Relaxed structures from a DFT study of these cases:
- a single W adatom on W(110)
- a 2-atom W cluster on W(110)
- a 3-atom W cluster on W(110)
- a 4-atom W cluster on W(110)
- a 5-atom W cluster on W(110)
- a 6-atom W cluster on W(110)

They can include metastable forms and reference structures, such as a clean host or a free molecule. Learned potentials proposed many of the starting structures, and made any amorphous part.

A slab (W100), relaxed in r2SCAN+rVV10 with the first 48 atoms held:
100
Lattice="10.9521 -7.7443 0 7.3014 10.3257 0 0 0 25.2" pbc="T T F"
W 7.301 -5.163 2
W 10.039 -5.163 2
W 3.651 -2.581 2
W 6.389 -2.581 2
W 9.127 -2.581 2
W 11.865 -2.581 2
W 0 0 2
W 2.738 0 2
W 5.476 0 2
W 8.214 0 2
W 10.952 0 2
W 13.69 0 2
W 1.825 2.581 2
W 4.563 2.581 2
W 7.301 2.581 2
W 10.039 2.581 2
W 12.778 2.581 2
W 15.516 2.581 2
W 3.651 5.163 2
W 6.389 5.163 2
W 9.127 5.163 2
W 11.865 5.163 2
W 5.476 7.744 2
W 8.214 7.744 2
W 9.127 -6.454 4.236
W 5.476 -3.872 4.236
W 8.214 -3.872 4.236
W 10.952 -3.872 4.236
W 1.825 -1.291 4.236
W 4.563 -1.291 4.236
W 7.301 -1.291 4.236
W 10.039 -1.291 4.236
W 12.778 -1.291 4.236
W 0.913 1.291 4.236
W 3.651 1.291 4.236
W 6.389 1.291 4.236
W 9.127 1.291 4.236
W 11.865 1.291 4.236
W 14.603 1.291 4.236
W 2.738 3.872 4.236
W 5.476 3.872 4.236
W 8.214 3.872 4.236
W 10.952 3.872 4.236
W 13.69 3.872 4.236
W 4.563 6.454 4.236
W 7.301 6.454 4.236
W 10.039 6.454 4.236
W 6.389 9.035 4.236
W 11.862 -2.607 6.446
W 13.714 0.011 6.446
W 7.293 -5.157 6.481
W 10.027 -5.168 6.474
W 3.652 -2.582 6.479
W 6.387 -2.578 6.48
W 9.117 -2.579 6.484
W 14.597 -2.577 6.481
W 0.005 -0.003 6.489
W 2.742 -0.006 6.484
W 5.48 -0.001 6.484
W 8.218 0.001 6.484
W 10.951 0.001 6.482
W 1.815 2.561 6.466
W 4.547 2.575 6.481
W 7.305 2.579 6.487
W 10.04 2.577 6.484
W 12.772 2.59 6.484
W 15.517 2.595 6.474
W 6.389 5.18 6.481
W 9.129 5.16 6.483
W 11.861 5.164 6.48
W 8.221 7.742 6.484
W 5.492 7.762 6.466
W 9.123 -6.451 8.629
W 5.468 -3.867 8.644
W 10.894 -3.906 8.631
W 1.836 -1.298 8.637
W 4.567 -1.291 8.645
W 7.301 -1.291 8.647
W 12.733 -1.259 8.631
W 0.925 1.292 8.643
W 9.146 1.277 8.646
W 14.615 1.357 8.631
W 10.953 3.872 8.646
W 10.041 6.45 8.645
W 6.391 9.022 8.643
W 8.189 -3.864 8.659
W 10.022 -1.315 8.694
W 3.68 1.283 8.661
W 6.405 1.278 8.669
W 11.882 1.316 8.694
W 5.552 3.818 8.658
W 8.232 3.861 8.669
W 13.674 3.893 8.659
W 7.318 6.428 8.66
W 2.759 3.854 8.767
W 4.588 6.44 8.767
W 12.264 -2.726 10.627
W 13.96 -0.329 10.627
W 4.219 4.761 10.752
W 13.748 -1.977 12.374

A slab (W100), relaxed in RPBE with the first 48 atoms held:
100
Lattice="11.0765 -7.8323 0 7.3843 10.443 0 0 0 25.4863" pbc="T T F"
W 7.384 -5.222 2.023
W 10.153 -5.222 2.023
W 3.692 -2.61 2.023
W 6.462 -2.61 2.023
W 9.231 -2.61 2.023
W 12 -2.61 2.023
W 0 0 2.023
W 2.769 0 2.023
W 5.538 0 2.023
W 8.307 0 2.023
W 11.076 0 2.023
W 13.846 0 2.023
W 1.846 2.61 2.023
W 4.615 2.61 2.023
W 7.384 2.61 2.023
W 10.153 2.61 2.023
W 12.923 2.61 2.023
W 15.692 2.61 2.023
W 3.693 5.222 2.023
W 6.462 5.222 2.023
W 9.231 5.222 2.023
W 12 5.222 2.023
W 5.538 7.832 2.023
W 8.307 7.832 2.023
W 9.231 -6.527 4.284
W 5.538 -3.916 4.284
W 8.307 -3.916 4.284
W 11.076 -3.916 4.284
W 1.846 -1.306 4.284
W 4.615 -1.306 4.284
W 7.384 -1.306 4.284
W 10.153 -1.306 4.284
W 12.923 -1.306 4.284
W 0.923 1.306 4.284
W 3.692 1.306 4.284
W 6.462 1.306 4.284
W 9.231 1.306 4.284
W 12 1.306 4.284
W 14.769 1.306 4.284
W 2.769 3.916 4.284
W 5.538 3.916 4.284
W 8.307 3.916 4.284
W 11.076 3.916 4.284
W 13.846 3.916 4.284
W 4.615 6.527 4.284
W 7.384 6.527 4.284
W 10.153 6.527 4.284
W 6.462 9.138 4.284
W 10.14 -5.24 6.524
W 12.013 -2.592 6.524
W 14.778 -2.594 6.545
W 11.089 0.014 6.545
W 13.858 0.018 6.541
W 15.679 2.593 6.541
W 18.448 2.596 6.545
W 9.23 5.222 6.55
W 14.759 5.205 6.545
W 3.693 -2.609 6.553
W 6.463 -2.616 6.564
W 9.229 -2.61 6.558
W 2.764 0 6.564
W 5.538 0 6.569
W 8.313 0 6.564
W 1.848 2.61 6.558
W 4.614 2.616 6.564
W 7.383 2.609 6.553
W 10.149 2.616 6.552
W 12.913 2.618 6.556
W 6.467 5.219 6.552
W 11.994 5.224 6.552
W 5.548 7.825 6.556
W 8.311 7.827 6.552
W 5.539 -3.905 8.739
W 11.076 -3.916 8.728
W 1.857 -1.301 8.739
W 9.22 1.301 8.739
W 11.977 1.31 8.725
W 14.769 1.305 8.7
W 5.537 3.905 8.739
W 8.307 3.915 8.731
W 11.064 3.925 8.734
W 13.834 3.936 8.725
W 4.626 6.508 8.725
W 7.397 6.518 8.734
W 10.154 6.528 8.731
W 6.483 9.133 8.725
W 8.29 -3.912 8.828
W 4.618 -1.302 8.751
W 7.365 -1.292 8.789
W 10.144 -1.291 8.828
W 12.925 -1.302 8.754
W 0.933 1.291 8.828
W 3.711 1.292 8.789
W 6.458 1.301 8.751
W 2.786 3.912 8.828
W 16.613 3.913 8.754
W 10.218 -5.13 10.816
W 11.935 -2.702 10.816
W 12.798 -5.134 10.872
W 9.355 -2.699 10.872

A slab (W100), relaxed in PBEsol with the first 48 atoms held:
100
Lattice="10.9275 -7.7269 0 7.285 10.3025 0 0 0 25.1433" pbc="T T F"
W 7.285 -5.151 1.995
W 10.017 -5.151 1.995
W 3.643 -2.575 1.995
W 6.375 -2.575 1.995
W 9.106 -2.575 1.995
W 11.838 -2.575 1.995
W 0 0 1.995
W 2.732 0 1.995
W 5.464 0 1.995
W 8.195 0 1.995
W 10.927 0 1.995
W 13.659 0 1.995
W 1.821 2.575 1.995
W 4.553 2.575 1.995
W 7.285 2.575 1.995
W 10.017 2.575 1.995
W 12.749 2.575 1.995
W 15.481 2.575 1.995
W 3.643 5.151 1.995
W 6.375 5.151 1.995
W 9.106 5.151 1.995
W 11.838 5.151 1.995
W 5.464 7.727 1.995
W 8.195 7.727 1.995
W 9.106 -6.439 4.227
W 5.464 -3.863 4.227
W 8.195 -3.863 4.227
W 10.927 -3.863 4.227
W 1.821 -1.288 4.227
W 4.553 -1.288 4.227
W 7.285 -1.288 4.227
W 10.017 -1.288 4.227
W 12.749 -1.288 4.227
W 0.911 1.288 4.227
W 3.643 1.288 4.227
W 6.375 1.288 4.227
W 9.106 1.288 4.227
W 11.838 1.288 4.227
W 14.57 1.288 4.227
W 2.732 3.863 4.227
W 5.464 3.863 4.227
W 8.195 3.863 4.227
W 10.927 3.863 4.227
W 13.659 3.863 4.227
W 4.553 6.439 4.227
W 7.285 6.44 4.227
W 10.017 6.44 4.227
W 6.375 9.015 4.227
W 10.005 -5.168 6.432
W 11.85 -2.559 6.432
W 3.644 -2.574 6.461
W 6.374 -2.579 6.471
W 9.103 -2.573 6.465
W 2.728 -0.001 6.471
W 5.464 0 6.479
W 8.199 0.001 6.471
W 10.938 0.012 6.455
W 13.671 0.017 6.452
W 1.825 2.573 6.465
W 4.553 2.579 6.471
W 7.284 2.574 6.461
W 10.013 2.58 6.461
W 12.739 2.583 6.465
W 15.469 2.559 6.452
W 6.38 5.149 6.461
W 14.562 5.137 6.455
W 3.651 5.165 6.455
W 9.106 5.151 6.457
W 11.833 5.154 6.461
W 5.474 7.72 6.465
W 8.2 7.723 6.461
W 7.275 10.29 6.455
W 5.462 -3.853 8.622
W 10.928 -3.863 8.598
W 1.831 -1.286 8.622
W 4.555 -1.285 8.635
W 12.753 -1.282 8.634
W 6.373 1.286 8.635
W 9.096 1.286 8.622
W 11.817 1.295 8.61
W 14.57 1.288 8.586
W 5.465 3.853 8.622
W 8.197 3.865 8.612
W 10.915 3.872 8.618
W 13.646 3.881 8.61
W 16.387 3.857 8.634
W 4.567 6.422 8.61
W 7.297 6.431 8.618
W 10.016 6.437 8.612
W 6.395 9.008 8.61
W 8.176 -3.862 8.701
W 7.265 -1.273 8.668
W 10.009 -1.27 8.701
W 0.919 1.27 8.701
W 3.663 1.273 8.668
W 2.752 3.862 8.701
W 10.078 -5.065 10.663
W 12.623 -5.062 10.712
W 9.232 -2.665 10.712
W 11.777 -2.662 10.663

A slab (W100), relaxed in RPBE with the first 48 atoms held:
100
Lattice="11.0765 -7.8323 0 7.3843 10.443 0 0 0 25.4863" pbc="T T F"
W 7.384 -5.222 2.023
W 10.153 -5.222 2.023
W 3.692 -2.61 2.023
W 6.462 -2.61 2.023
W 9.231 -2.61 2.023
W 12 -2.61 2.023
W 0 0 2.023
W 2.769 0 2.023
W 5.538 0 2.023
W 8.307 0 2.023
W 11.076 0 2.023
W 13.846 0 2.023
W 1.846 2.61 2.023
W 4.615 2.61 2.023
W 7.384 2.61 2.023
W 10.153 2.61 2.023
W 12.923 2.61 2.023
W 15.692 2.61 2.023
W 3.693 5.222 2.023
W 6.462 5.222 2.023
W 9.231 5.222 2.023
W 12 5.222 2.023
W 5.538 7.832 2.023
W 8.307 7.832 2.023
W 9.231 -6.527 4.284
W 5.538 -3.916 4.284
W 8.307 -3.916 4.284
W 11.076 -3.916 4.284
W 1.846 -1.306 4.284
W 4.615 -1.306 4.284
W 7.384 -1.306 4.284
W 10.153 -1.306 4.284
W 12.923 -1.306 4.284
W 0.923 1.306 4.284
W 3.692 1.306 4.284
W 6.462 1.306 4.284
W 9.231 1.306 4.284
W 12 1.306 4.284
W 14.769 1.306 4.284
W 2.769 3.916 4.284
W 5.538 3.916 4.284
W 8.307 3.916 4.284
W 11.076 3.916 4.284
W 13.846 3.916 4.284
W 4.615 6.527 4.284
W 7.384 6.527 4.284
W 10.153 6.527 4.284
W 6.462 9.138 4.284
W 10.141 -5.228 6.545
W 11.997 -2.639 6.52
W 13.872 0.012 6.52
W 1.835 2.591 6.54
W 15.694 2.625 6.545
W 5.553 7.85 6.54
W 7.377 -5.216 6.553
W 3.693 -2.612 6.551
W 6.46 -2.607 6.552
W 9.222 -2.609 6.558
W 14.761 -2.605 6.561
W 0.006 -0.004 6.561
W 2.774 -0.006 6.556
W 5.543 0 6.556
W 8.312 0 6.557
W 11.076 0 6.557
W 4.597 2.606 6.555
W 7.388 2.608 6.561
W 10.155 2.606 6.557
W 12.918 2.618 6.558
W 6.459 5.24 6.555
W 9.232 5.217 6.556
W 11.996 5.222 6.552
W 8.314 7.83 6.556
W 9.228 -6.525 8.717
W 11.019 -3.951 8.729
W 5.53 -3.911 8.736
W 8.281 -3.91 8.749
W 1.857 -1.313 8.729
W 4.619 -1.307 8.736
W 7.384 -1.309 8.739
W 12.871 -1.269 8.727
W 0.938 1.305 8.731
W 3.719 1.296 8.749
W 9.25 1.292 8.737
W 14.782 1.372 8.729
W 11.08 3.918 8.739
W 13.831 3.939 8.749
W 7.403 6.505 8.749
W 10.156 6.524 8.736
W 6.467 9.124 8.731
W 10.13 -1.334 8.786
W 6.477 1.29 8.757
W 12.018 1.336 8.786
W 5.615 3.862 8.755
W 8.327 3.906 8.757
W 2.791 3.901 8.879
W 4.637 6.512 8.879
W 12.4 -2.745 10.749
W 14.106 -0.333 10.749
W 4.259 4.821 10.886
W 13.891 -1.99 12.53

A slab (W100), relaxed in PBEsol with the first 48 atoms held:
100
Lattice="10.9275 -7.7269 0 7.285 10.3025 0 0 0 25.1433" pbc="T T F"
W 7.285 -5.151 1.995
W 10.017 -5.151 1.995
W 3.643 -2.575 1.995
W 6.375 -2.575 1.995
W 9.106 -2.575 1.995
W 11.838 -2.575 1.995
W 0 0 1.995
W 2.732 0 1.995
W 5.464 0 1.995
W 8.195 0 1.995
W 10.927 0 1.995
W 13.659 0 1.995
W 1.821 2.575 1.995
W 4.553 2.575 1.995
W 7.285 2.575 1.995
W 10.017 2.575 1.995
W 12.749 2.575 1.995
W 15.481 2.575 1.995
W 3.643 5.151 1.995
W 6.375 5.151 1.995
W 9.106 5.151 1.995
W 11.838 5.151 1.995
W 5.464 7.727 1.995
W 8.195 7.727 1.995
W 9.106 -6.439 4.227
W 5.464 -3.863 4.227
W 8.195 -3.863 4.227
W 10.927 -3.863 4.227
W 1.821 -1.288 4.227
W 4.553 -1.288 4.227
W 7.285 -1.288 4.227
W 10.017 -1.288 4.227
W 12.749 -1.288 4.227
W 0.911 1.288 4.227
W 3.643 1.288 4.227
W 6.375 1.288 4.227
W 9.106 1.288 4.227
W 11.838 1.288 4.227
W 14.57 1.288 4.227
W 2.732 3.863 4.227
W 5.464 3.863 4.227
W 8.195 3.863 4.227
W 10.927 3.863 4.227
W 13.659 3.863 4.227
W 4.553 6.439 4.227
W 7.285 6.44 4.227
W 10.017 6.44 4.227
W 6.375 9.015 4.227
W 11.836 -2.602 6.43
W 13.683 0.011 6.43
W 10.005 -5.157 6.455
W 7.278 -5.146 6.462
W 3.643 -2.576 6.459
W 6.372 -2.572 6.46
W 9.097 -2.574 6.466
W 14.563 -2.571 6.465
W 0.006 -0.004 6.471
W 2.737 -0.005 6.466
W 5.469 0 6.464
W 8.2 0.001 6.465
W 10.926 0.001 6.465
W 1.811 2.558 6.45
W 4.537 2.571 6.463
W 7.29 2.572 6.468
W 10.018 2.572 6.465
W 12.744 2.584 6.466
W 15.482 2.588 6.456
W 9.108 5.146 6.464
W 6.373 5.168 6.463
W 11.834 5.152 6.46
W 5.477 7.743 6.45
W 8.202 7.724 6.466
W 9.104 -6.437 8.602
W 5.457 -3.858 8.618
W 8.168 -3.857 8.632
W 10.869 -3.895 8.612
W 1.831 -1.295 8.614
W 4.556 -1.291 8.617
W 7.283 -1.292 8.622
W 12.698 -1.252 8.599
W 0.926 1.286 8.617
W 3.668 1.276 8.633
W 6.391 1.269 8.639
W 9.124 1.275 8.62
W 14.581 1.353 8.612
W 5.543 3.807 8.63
W 8.219 3.854 8.639
W 10.931 3.866 8.622
W 13.644 3.888 8.632
W 7.305 6.419 8.633
W 10.021 6.438 8.617
W 6.381 9.001 8.617
W 9.992 -1.313 8.668
W 11.854 1.32 8.668
W 4.576 6.424 8.75
W 2.754 3.847 8.75
W 12.231 -2.715 10.595
W 13.921 -0.323 10.595
W 4.211 4.75 10.722
W 13.707 -1.965 12.341

A slab (W101), relaxed in r2SCAN+rVV10 with the first 48 atoms held:
101
Lattice="10.9521 -7.7443 0 7.3014 10.3257 0 0 0 25.2" pbc="T T F"
W 7.301 -5.163 2
W 10.039 -5.163 2
W 3.651 -2.581 2
W 6.389 -2.581 2
W 9.127 -2.581 2
W 11.865 -2.581 2
W 0 0 2
W 2.738 0 2
W 5.476 0 2
W 8.214 0 2
W 10.952 0 2
W 13.69 0 2
W 1.825 2.581 2
W 4.563 2.581 2
W 7.301 2.581 2
W 10.039 2.581 2
W 12.778 2.581 2
W 15.516 2.581 2
W 3.651 5.163 2
W 6.389 5.163 2
W 9.127 5.163 2
W 11.865 5.163 2
W 5.476 7.744 2
W 8.214 7.744 2
W 9.127 -6.454 4.236
W 5.476 -3.872 4.236
W 8.214 -3.872 4.236
W 10.952 -3.872 4.236
W 1.825 -1.291 4.236
W 4.563 -1.291 4.236
W 7.301 -1.291 4.236
W 10.039 -1.291 4.236
W 12.778 -1.291 4.236
W 0.913 1.291 4.236
W 3.651 1.291 4.236
W 6.389 1.291 4.236
W 9.127 1.291 4.236
W 11.865 1.291 4.236
W 14.603 1.291 4.236
W 2.738 3.872 4.236
W 5.476 3.872 4.236
W 8.214 3.872 4.236
W 10.952 3.872 4.236
W 13.69 3.872 4.236
W 4.563 6.454 4.236
W 7.301 6.454 4.236
W 10.039 6.454 4.236
W 6.389 9.035 4.236
W 7.303 -5.165 6.491
W 10.036 -5.16 6.49
W 12.773 -5.157 6.482
W 3.648 -2.577 6.476
W 6.398 -2.568 6.457
W 9.133 -2.57 6.474
W 11.869 -2.579 6.478
W 14.596 -2.58 6.48
W 0.004 0.005 6.501
W 2.759 0.018 6.463
W 5.496 0.013 6.469
W 8.23 0.012 6.47
W 10.964 -0.007 6.485
W 13.696 -0.002 6.481
W 4.559 2.587 6.481
W 7.298 2.581 6.484
W 10.033 2.565 6.47
W 12.769 2.568 6.48
W 15.521 2.576 6.503
W 9.108 5.14 6.471
W 11.851 5.148 6.455
W 6.369 5.151 6.458
W 5.477 7.739 6.49
W 8.21 7.745 6.48
W 10.944 -3.883 8.643
W 13.686 -3.868 8.642
W 10.05 -1.309 8.635
W 12.787 -1.291 8.64
W 15.515 -1.277 8.643
W 3.642 1.293 8.621
W 6.373 1.284 8.633
W 9.136 1.281 8.613
W 11.894 1.29 8.641
W 5.463 3.891 8.624
W 8.205 3.853 8.636
W 12.761 6.455 8.645
W 11.842 -6.442 8.666
W 8.219 -3.873 8.744
W 4.559 -1.277 8.715
W 7.314 -1.283 8.661
W 1.828 -1.247 8.7
W 14.628 1.3 8.661
W 10.952 3.863 8.665
W 13.694 3.866 8.747
W 16.436 3.858 8.709
W 7.311 6.443 8.676
W 10.007 6.431 8.738
W 6.409 9.035 8.778
W 8.22 7.775 10.585
W 6.313 -2.663 10.698
W 11.899 5.248 10.71
W 10.948 7.685 10.732
W 7.15 -5.05 10.77

A slab (W101, net moment 0.5 μB), relaxed in r2SCAN+rVV10 with the first 48 atoms held:
101
Lattice="10.9521 -7.7443 0 7.3014 10.3257 0 0 0 25.2" pbc="T T F"
W 7.301 -5.163 2
W 10.039 -5.163 2
W 3.651 -2.581 2
W 6.389 -2.581 2
W 9.127 -2.581 2
W 11.865 -2.581 2
W 0 0 2
W 2.738 0 2
W 5.476 0 2
W 8.214 0 2
W 10.952 0 2
W 13.69 0 2
W 1.825 2.581 2
W 4.563 2.581 2
W 7.301 2.581 2
W 10.039 2.581 2
W 12.778 2.581 2
W 15.516 2.581 2
W 3.651 5.163 2
W 6.389 5.163 2
W 9.127 5.163 2
W 11.865 5.163 2
W 5.476 7.744 2
W 8.214 7.744 2
W 9.127 -6.454 4.236
W 5.476 -3.872 4.236
W 8.214 -3.872 4.236
W 10.952 -3.872 4.236
W 1.825 -1.291 4.236
W 4.563 -1.291 4.236
W 7.301 -1.291 4.236
W 10.039 -1.291 4.236
W 12.778 -1.291 4.236
W 0.913 1.291 4.236
W 3.651 1.291 4.236
W 6.389 1.291 4.236
W 9.127 1.291 4.236
W 11.865 1.291 4.236
W 14.603 1.291 4.236
W 2.738 3.872 4.236
W 5.476 3.872 4.236
W 8.214 3.872 4.236
W 10.952 3.872 4.236
W 13.69 3.872 4.236
W 4.563 6.454 4.236
W 7.301 6.454 4.236
W 10.039 6.454 4.236
W 6.389 9.035 4.236
W 7.287 10.297 6.438
W 7.302 -5.16 6.492
W 10.037 -5.17 6.486
W 12.787 -5.146 6.459
W 3.654 -2.581 6.486
W 6.389 -2.574 6.494
W 9.133 -2.591 6.491
W 11.87 -2.573 6.485
W 14.602 -2.56 6.471
W 2.749 0.014 6.45
W 5.481 0.018 6.475
W 8.222 -0.004 6.481
W 10.95 -0.002 6.479
W 13.684 0.006 6.479
W 4.571 2.606 6.471
W 7.31 2.574 6.483
W 10.042 2.576 6.481
W 12.774 2.584 6.479
W 15.508 2.577 6.489
W 6.383 5.146 6.47
W 9.119 5.147 6.474
W 11.861 5.166 6.49
W 5.466 7.729 6.483
W 8.204 7.724 6.458
W 11.826 -6.474 8.633
W 1.832 -1.29 8.641
W 7.305 -1.301 8.65
W 10.037 -1.302 8.648
W 15.5 -1.282 8.622
W 6.404 1.271 8.63
W 9.14 1.282 8.647
W 11.855 1.294 8.641
W 14.593 1.304 8.649
W 5.495 3.876 8.615
W 8.243 3.871 8.641
W 10.965 3.877 8.649
W 5.492 -3.877 8.697
W 8.22 -3.878 8.665
W 10.977 -3.87 8.74
W 4.571 -1.282 8.734
W 12.752 -1.286 8.652
W 3.653 1.331 8.704
W 17.305 1.279 8.717
W 2.742 3.88 8.69
W 13.686 3.876 8.651
W 16.393 3.867 8.688
W 10.052 6.439 8.737
W 7.306 6.451 8.662
W 12.597 -5.228 10.598
W 3.53 -2.492 10.736
W 2.662 0.008 10.739
W 8.276 7.834 10.716
W 0.176 -0.055 10.765

A slab (W101, net moment 0.3 μB), relaxed in r2SCAN+rVV10 with the first 48 atoms held:
101
Lattice="10.9521 -7.7443 0 7.3014 10.3257 0 0 0 25.2" pbc="T T F"
W 7.301 -5.163 2
W 10.039 -5.163 2
W 3.651 -2.581 2
W 6.389 -2.581 2
W 9.127 -2.581 2
W 11.865 -2.581 2
W 0 0 2
W 2.738 0 2
W 5.476 0 2
W 8.214 0 2
W 10.952 0 2
W 13.69 0 2
W 1.825 2.581 2
W 4.563 2.581 2
W 7.301 2.581 2
W 10.039 2.581 2
W 12.778 2.581 2
W 15.516 2.581 2
W 3.651 5.163 2
W 6.389 5.163 2
W 9.127 5.163 2
W 11.865 5.163 2
W 5.476 7.744 2
W 8.214 7.744 2
W 9.127 -6.454 4.236
W 5.476 -3.872 4.236
W 8.214 -3.872 4.236
W 10.952 -3.872 4.236
W 1.825 -1.291 4.236
W 4.563 -1.291 4.236
W 7.301 -1.291 4.236
W 10.039 -1.291 4.236
W 12.778 -1.291 4.236
W 0.913 1.291 4.236
W 3.651 1.291 4.236
W 6.389 1.291 4.236
W 9.127 1.291 4.236
W 11.865 1.291 4.236
W 14.603 1.291 4.236
W 2.738 3.872 4.236
W 5.476 3.872 4.236
W 8.214 3.872 4.236
W 10.952 3.872 4.236
W 13.69 3.872 4.236
W 4.563 6.454 4.236
W 7.301 6.454 4.236
W 10.039 6.454 4.236
W 6.389 9.035 4.236
W 6.372 -2.608 6.448
W 8.233 0.024 6.447
W 10.033 -5.16 6.496
W 9.128 -2.582 6.485
W 11.86 -2.576 6.496
W 0.002 0.005 6.484
W 2.738 -0.015 6.488
W 5.466 0.007 6.482
W 10.97 0.011 6.469
W 13.696 -0.003 6.482
W 1.827 2.58 6.502
W 4.578 2.586 6.488
W 7.31 2.604 6.462
W 10.05 2.593 6.469
W 12.788 2.574 6.486
W 15.521 2.577 6.482
W 11.858 5.15 6.469
W 14.598 5.143 6.469
W 3.647 5.159 6.484
W 6.383 5.169 6.482
W 9.117 5.169 6.485
W 5.476 7.744 6.478
W 8.206 7.748 6.482
W 10.933 7.729 6.462
W 7.283 -1.278 8.6
W 9.17 1.348 8.622
W 11.884 1.273 8.643
W 14.616 1.281 8.645
W 8.192 3.891 8.639
W 10.95 3.873 8.618
W 13.714 3.86 8.643
W 4.558 6.446 8.64
W 12.738 6.394 8.622
W 7.287 6.464 8.642
W 10.014 6.468 8.639
W 6.394 9.042 8.64
W 9.144 -6.45 8.652
W 11.864 -6.435 8.668
W 10.939 -3.862 8.729
W 13.672 -3.878 8.668
W 1.832 -1.266 8.663
W 4.545 -1.315 8.734
W 12.78 -1.308 8.652
W 3.637 1.301 8.722
W 6.405 1.316 8.734
W 5.455 3.858 8.663
W 8.211 -3.872 8.754
W 10.038 -1.288 8.754
W 9.031 -2.514 10.743
W 6.389 -2.446 10.667
W 8.086 -0.046 10.667
W 5.197 0.198 10.761
W 6.674 -0.847 12.454

A slab (W101), relaxed in RPBE with the first 48 atoms held:
101
Lattice="11.0765 -7.8323 0 7.3843 10.443 0 0 0 25.4863" pbc="T T F"
W 7.384 -5.222 2.023
W 10.153 -5.222 2.023
W 3.692 -2.61 2.023
W 6.462 -2.61 2.023
W 9.231 -2.61 2.023
W 12 -2.61 2.023
W 0 0 2.023
W 2.769 0 2.023
W 5.538 0 2.023
W 8.307 0 2.023
W 11.076 0 2.023
W 13.846 0 2.023
W 1.846 2.61 2.023
W 4.615 2.61 2.023
W 7.384 2.61 2.023
W 10.153 2.61 2.023
W 12.923 2.61 2.023
W 15.692 2.61 2.023
W 3.693 5.222 2.023
W 6.462 5.222 2.023
W 9.231 5.222 2.023
W 12 5.222 2.023
W 5.538 7.832 2.023
W 8.307 7.832 2.023
W 9.231 -6.527 4.284
W 5.538 -3.916 4.284
W 8.307 -3.916 4.284
W 11.076 -3.916 4.284
W 1.846 -1.306 4.284
W 4.615 -1.306 4.284
W 7.384 -1.306 4.284
W 10.153 -1.306 4.284
W 12.923 -1.306 4.284
W 0.923 1.306 4.284
W 3.692 1.306 4.284
W 6.462 1.306 4.284
W 9.231 1.306 4.284
W 12 1.306 4.284
W 14.769 1.306 4.284
W 2.769 3.916 4.284
W 5.538 3.916 4.284
W 8.307 3.916 4.284
W 11.076 3.916 4.284
W 13.846 3.916 4.284
W 4.615 6.527 4.284
W 7.384 6.527 4.284
W 10.153 6.527 4.284
W 6.462 9.138 4.284
W 6.471 -2.596 6.529
W 9.236 -2.598 6.546
W 12.003 -2.609 6.55
W 2.792 0.017 6.535
W 5.559 0.013 6.541
W 8.324 0.012 6.542
W 10.146 2.595 6.542
W 6.442 5.21 6.529
W 9.211 5.198 6.542
W 11.984 5.206 6.527
W 7.384 -5.223 6.566
W 10.148 -5.218 6.564
W 12.917 -5.216 6.554
W 3.69 -2.607 6.552
W 14.761 -2.609 6.551
W 0.004 0.005 6.575
W 11.088 -0.007 6.556
W 13.852 -0.001 6.554
W 4.611 2.617 6.554
W 7.38 2.61 6.555
W 12.914 2.598 6.552
W 15.697 2.606 6.577
W 5.54 7.827 6.563
W 8.304 7.833 6.555
W 11.069 -3.923 8.733
W 13.841 -3.911 8.731
W 10.163 -1.323 8.724
W 12.931 -1.307 8.73
W 15.689 -1.294 8.734
W 3.686 1.31 8.711
W 6.446 1.3 8.722
W 9.24 1.296 8.703
W 12.028 1.303 8.73
W 5.525 3.935 8.714
W 8.297 3.895 8.723
W 12.906 6.528 8.74
W 11.978 -6.511 8.755
W 8.315 -3.916 8.839
W 1.847 -1.258 8.797
W 4.61 -1.289 8.813
W 7.396 -1.297 8.758
W 14.793 1.313 8.751
W 11.076 3.907 8.762
W 13.849 3.907 8.843
W 16.625 3.901 8.801
W 7.393 6.516 8.774
W 10.118 6.502 8.834
W 6.481 9.138 8.87
W 8.316 7.867 10.702
W 6.382 -2.693 10.818
W 12.036 5.307 10.829
W 11.072 7.766 10.85
W 7.23 -5.106 10.886
